Relaxed structures: Fm-3m HoAs(100) on Fm-3m TbAs(100)

1 cell of HoAs(100) on 1 of TbAs(100), with [01-1] along [011]; the film is strained by +1.1% and +1.1% in the plane and −0.1% along its normal. The learned potential PET-MAD placed the film on the substrate, for up to three pairs of terminations. DFT then relaxed up to 6 Å on each side of the interface, with the rest of the substrate held and the rest of the film rigid, and the same atoms of each slab alone.

The strained slab of Fm-3m HoAs(100) alone (4 As and 4 Ho atoms), relaxed in r2SCAN+rVV10:
8
Lattice="4.1182 0 0 0 4.1182 0 0 0 22.4" pbc="T T F"
As 0.007 0.004 6.84
Ho 2.066 2.064 7.003
Ho 0.007 0.003 9.753
As 2.066 2.062 9.798
As 0.007 0.001 12.636
Ho 2.069 2.06 12.664
Ho 0.007 0.003 15.459
As 2.068 2.061 15.598
